Relaxed structures: Pm-3m KHgF3(100) on Fm-3m SnTe(100)

1 cell of KHgF3(100) on 1 of SnTe(100), with [001] along [011]; the film is strained by −0.7% and −0.7% in the plane and +0.7% along its normal. The learned potential PET-MAD placed the film on the substrate, for up to three pairs of terminations. DFT then relaxed up to 6 Å on each side of the interface, with the rest of the substrate held and the rest of the film rigid, and the same atoms of each slab alone.

The interface (15 F, 5 Hg, 5 K, 7 Sn and 7 Te atoms), relaxed in r2SCAN+rVV10:
39
Lattice="4.4811 0 0 0 4.4811 0 0 0 56" pbc="T T F"
Te 2.231 2.232 7.038
Sn 0 0.02 7.142
Sn 2.232 2.244 10.06
Te 4.465 4.472 10.126
Sn 0 0 13.36
Te 2.24 2.24 13.36
Te 0 0 16.528
Sn 2.24 2.24 16.528
Sn 0 0 19.697
Te 2.24 2.24 19.697
Te 0.005 0.023 22.748
Sn 2.127 2.276 22.744
Sn 0.048 0.268 26.184
Te 2.32 2.557 26.267
F 0.261 0.271 28.223
Hg 1.582 2.4 28.837
F 3.952 2.589 29.675
F 1.704 1.541 30.852
K 3.946 0.243 31.074
Hg 1.717 2.154 33.101
F 3.957 2.154 33.101
F 1.717 4.395 33.101
F 1.717 2.154 35.373
K 3.957 4.395 35.373
Hg 1.717 2.154 37.644
F 3.957 2.154 37.644
F 1.717 4.395 37.644
F 1.717 2.154 39.916
K 3.957 4.395 39.916
Hg 1.717 2.154 42.188
F 3.957 2.154 42.188
F 1.717 4.395 42.188
K 3.947 4.38 44.324
F 1.727 2.167 44.448
F 1.675 4.39 46.549
F 3.946 2.12 46.559
Hg 1.707 2.152 46.725
K 3.942 4.386 48.358
F 1.688 2.16 48.93

The strained slab of Pm-3m KHgF3(100) alone (15 F, 5 Hg and 5 K atoms), relaxed in r2SCAN+rVV10:
25
Lattice="4.4811 0 0 0 4.4811 0 0 0 33.6" pbc="T T F"
F 1.757 0.177 6.588
Hg 1.758 2.437 6.771
F 3.998 2.527 7.097
K 3.999 0.284 8.932
F 1.759 1.814 8.95
Hg 1.762 2.184 11.196
F 4.002 2.184 11.196
F 1.762 4.425 11.196
F 1.762 2.184 13.468
K 4.002 4.425 13.468
Hg 1.762 2.184 15.739
F 4.002 2.184 15.739
F 1.762 4.425 15.739
F 1.762 2.184 18.011
K 4.002 4.425 18.011
Hg 1.762 2.184 20.283
F 4.002 2.184 20.283
F 1.762 4.425 20.283
K 3.992 4.41 22.419
F 1.772 2.197 22.543
F 1.72 4.42 24.644
F 3.991 2.15 24.654
Hg 1.752 2.182 24.82
K 3.987 4.416 26.453
F 1.733 2.19 27.025

The interface (15 F, 5 Hg, 5 K, 7 Sn and 7 Te atoms), relaxed in r2SCAN+rVV10:
39
Lattice="4.4811 0 0 0 4.4811 0 0 0 56" pbc="T T F"
Te 2.231 2.232 7.004
Sn 0 0.02 7.109
Sn 2.232 2.244 10.026
Te 4.465 4.472 10.092
Sn 0 0 13.326
Te 2.24 2.24 13.326
Te 0 0 16.494
Sn 2.24 2.24 16.494
Sn 0 0 19.663
Te 2.24 2.24 19.663
Te 4.469 0.029 22.726
Sn 2.215 2.272 22.9
Te 2.205 2.352 26.013
Sn 4.444 4.441 26.062
F 4.442 0.005 28.164
K 2.199 0.942 29.22
F 2.175 3.187 30.417
Hg 4.426 3.304 30.981
F 4.107 1.058 31.202
F 0.89 3.388 33.097
K 2.428 1.153 33.431
F 0.391 1.16 35.336
Hg 0.391 3.4 35.336
F 2.631 3.4 35.336
K 2.631 1.16 37.608
F 0.391 3.4 37.608
F 0.391 1.16 39.88
Hg 0.391 3.4 39.88
F 2.631 3.4 39.88
K 2.631 1.16 42.152
F 0.391 3.4 42.152
F 0.391 1.16 44.424
Hg 0.391 3.4 44.424
F 2.631 3.4 44.424
F 0.392 3.397 46.683
K 2.625 1.145 46.811
F 2.617 3.384 48.833
F 0.376 1.149 48.868
Hg 0.379 3.391 48.971

The strained slab of Pm-3m KHgF3(100) alone (15 F, 5 Hg and 5 K atoms), relaxed in r2SCAN+rVV10:
25
Lattice="4.4811 0 0 0 4.4811 0 0 0 33.6" pbc="T T F"
F 0.204 4.094 6.77
K 2.459 0.86 7.087
F 2.393 3.053 8.488
Hg 0.147 3.327 8.853
F 4.326 1.109 9.383
F 0.835 3.399 11.005
K 2.304 1.187 11.151
F 0.351 1.183 13.244
Hg 0.351 3.424 13.244
F 2.592 3.424 13.244
K 2.592 1.183 15.516
F 0.351 3.424 15.516
F 0.351 1.183 17.788
Hg 0.351 3.424 17.788
F 2.592 3.424 17.788
K 2.592 1.183 20.06
F 0.351 3.424 20.06
F 0.351 1.183 22.332
Hg 0.351 3.424 22.332
F 2.592 3.424 22.332
F 0.352 3.421 24.591
K 2.586 1.169 24.719
F 2.578 3.407 26.741
F 0.336 1.172 26.776
Hg 0.339 3.414 26.879
